Relaxed surfaces of BaSrMgWO6 (P4/nmm)

Miller indices refer to the conventional cell with roughly a = 5.7 Å, c = 8.0 Å. A slab's termination, or an adsorbate's site, needn't be the most stable one. Unless it was free, the lattice is the bulk crystal's, which may come from another functional.

A (110) slab (10 Ba, 10 Mg, 60 O, 10 Sr and 10 W atoms), relaxed in r2SCAN with the first 28 atoms held:
100
Lattice="8.0057 0 0 0 8.004 0 0 0 35.8142" pbc="T T F"
O 4.003 2.062 15.819
O 0 5.942 15.819
Ba 2.001 0 15.906
Ba 6.004 0 15.906
Sr 2.001 4.002 15.906
Sr 6.004 4.002 15.906
O 0 2.062 15.992
O 4.003 5.942 15.992
O 0 0.122 17.907
Mg 4.003 2.017 17.907
W 0 2.059 17.907
O 1.915 2.062 17.907
O 6.091 2.062 17.907
O 0 3.948 17.907
O 4.003 4.056 17.907
O 2.088 5.942 17.907
W 4.003 5.945 17.907
O 5.918 5.942 17.907
Mg 0 5.987 17.907
O 4.003 7.882 17.907
O 0 2.062 19.822
O 4.003 5.942 19.822
Ba 2.001 0 19.909
Ba 6.004 0 19.909
Sr 2.001 4.002 19.909
Sr 6.004 4.002 19.909
O 4.003 2.062 19.995
O 0 5.942 19.995
O 0.269 2.107 7.946
O 3.734 5.897 7.946
Ba 2.001 0 8.082
Sr 2.001 4.002 8.34
W 7.879 2.035 9.74
W 4.129 5.969 9.74
O 0.007 0.103 9.805
O 2.07 1.992 9.767
O 1.932 6.012 9.767
O 3.996 7.901 9.805
O 6.057 2.07 9.853
O 0.087 3.951 9.892
O 3.916 4.053 9.892
O 5.952 5.934 9.853
Mg 4.047 2.011 10.048
Mg 7.962 5.993 10.048
O 0.061 2.04 11.712
O 3.941 5.964 11.712
Ba 2.001 0 11.842
Ba 6.004 0 11.869
Sr 2.001 4.002 11.866
Sr 6.004 4.002 11.872
O 4.052 2.052 11.992
O 7.957 5.952 11.992
O 3.996 0.114 13.896
Mg 0.012 2.012 13.854
O 5.938 2.05 13.899
O 2.092 2.078 13.889
W 4.01 2.058 13.911
O 4.023 3.956 13.886
O 7.985 4.048 13.886
O 1.911 5.926 13.889
W 7.999 5.946 13.911
Mg 3.991 5.992 13.854
O 6.071 5.954 13.899
O 0.006 7.89 13.896
O 3.996 0.114 21.918
O 5.938 2.05 21.916
O 2.092 2.078 21.925
W 4.01 2.058 21.903
O 4.023 3.956 21.928
O 7.985 4.048 21.928
O 1.911 5.926 21.925
W 7.999 5.946 21.903
O 6.071 5.954 21.916
O 0.006 7.89 21.918
Mg 0.012 2.012 21.96
Mg 3.991 5.992 21.96
O 4.052 2.052 23.822
O 7.957 5.952 23.822
Ba 6.004 0 23.945
Sr 2.001 4.002 23.949
Sr 6.004 4.002 23.942
Ba 2.001 0 23.972
O 0.061 2.04 24.102
O 3.941 5.964 24.102
Mg 4.047 2.011 25.766
Mg 7.962 5.993 25.766
O 0.087 3.951 25.923
O 3.916 4.053 25.923
O 0.007 0.103 26.01
O 2.07 1.992 26.047
O 6.057 2.07 25.961
O 5.952 5.934 25.961
O 1.932 6.012 26.047
O 3.996 7.901 26.01
W 7.879 2.035 26.074
W 4.129 5.969 26.074
Sr 2.001 4.002 27.474
Ba 2.001 0 27.732
O 0.269 2.107 27.868
O 3.734 5.897 27.868

A (112) slab (12 Ba, 12 Mg, 72 O, 12 Sr and 12 W atoms), relaxed in r2SCAN with the first 48 atoms held:
120
Lattice="8.0057 0 0 0 11.3206 0 0 0 32.744" pbc="T T F"
O 4.003 9.922 13.438
O 4.003 1.327 13.455
O 4.003 4.347 13.523
O 4.003 7.035 13.503
O 0 1.499 13.628
O 0 4.225 13.646
O 0 7.112 13.58
O 0 9.799 13.56
W 0 8.447 14.916
O 1.915 8.445 14.914
O 6.091 8.445 14.914
Mg 4.003 8.477 14.946
Mg 4.003 2.839 14.968
W 0 2.869 14.998
O 1.915 2.871 15
O 6.091 2.871 15
Sr 2.001 5.658 14.957
Sr 6.004 5.658 14.957
Ba 2.001 11.318 14.957
Ba 6.004 11.318 14.957
O 0 4.204 16.334
O 0 7.091 16.268
O 0 9.816 16.286
O 0 1.517 16.354
O 4.003 4.281 16.41
O 4.003 6.969 16.39
O 4.003 1.394 16.476
O 4.003 9.989 16.458
O 2.088 5.614 17.744
W 4.003 5.616 17.746
O 5.918 5.614 17.744
Mg 0 0.008 17.798
O 2.088 0.04 17.83
W 4.003 0.038 17.828
O 5.918 0.04 17.83
Sr 2.001 2.827 17.787
Sr 6.004 2.827 17.787
Mg 0 5.646 17.776
Ba 2.001 8.487 17.787
Ba 6.004 8.487 17.787
O 4.003 4.26 19.098
O 4.003 6.986 19.116
O 4.003 1.373 19.164
O 0 1.45 19.241
O 0 4.138 19.221
O 4.003 10.006 19.184
O 0 7.159 19.289
O 0 9.884 19.306
O 0 1.349 8.024
O 0 4.189 7.965
O 0 7.132 8.012
O 0 9.977 8.086
W 0 2.784 9.07
W 0 8.534 9.129
O 1.995 2.777 9.242
O 6.011 2.777 9.242
Ba 1.834 5.66 9.292
Ba 6.172 5.66 9.292
O 1.992 8.537 9.305
O 6.014 8.537 9.305
Sr 1.742 11.317 9.467
Sr 6.263 11.317 9.467
Mg 4.003 2.816 9.567
Mg 4.003 8.514 9.57
O 0 4.19 10.638
O 4.003 1.293 10.709
O 0 1.435 10.665
O 4.003 4.372 10.729
O 0 7.167 10.696
O 0 9.84 10.722
O 4.003 10.053 10.652
O 4.003 7.021 10.761
Ba 1.921 2.838 12.089
Ba 6.085 2.838 12.089
Mg 0 5.666 12.117
Sr 1.847 8.476 12.058
Sr 6.158 8.476 12.058
Mg 0 11.308 12.145
O 2.082 11.267 12.109
W 4.003 11.278 12.121
O 5.924 11.267 12.109
O 2.086 5.704 12.166
W 4.003 5.706 12.186
O 5.92 5.704 12.166
W 0 2.779 20.558
O 1.917 2.781 20.578
Mg 4.003 2.82 20.627
O 6.088 2.781 20.578
W 0 8.528 20.623
O 1.921 8.539 20.635
Mg 4.003 8.497 20.599
O 6.085 8.539 20.635
Sr 2.155 0.009 20.686
Sr 5.85 0.009 20.686
Ba 2.082 5.647 20.655
Ba 5.923 5.647 20.655
O 4.003 1.319 22.048
O 0 1.464 21.983
O 0 4.113 22.015
O 0 7.192 22.035
O 4.003 9.966 22.022
O 4.003 4.295 22.106
O 4.003 7.05 22.079
O 0 9.753 22.092
Mg 0 5.669 23.177
Mg 0 11.292 23.174
Sr 2.26 8.489 23.277
Sr 5.745 8.489 23.277
O 2.011 11.268 23.439
O 5.995 11.268 23.439
Ba 2.169 2.825 23.452
Ba 5.837 2.825 23.452
O 2.008 5.708 23.502
O 5.998 5.708 23.502
W 4.003 11.272 23.615
W 4.003 5.702 23.674
O 4.003 1.353 24.732
O 4.003 7.136 24.72
O 4.003 9.829 24.658
O 4.003 4.296 24.779
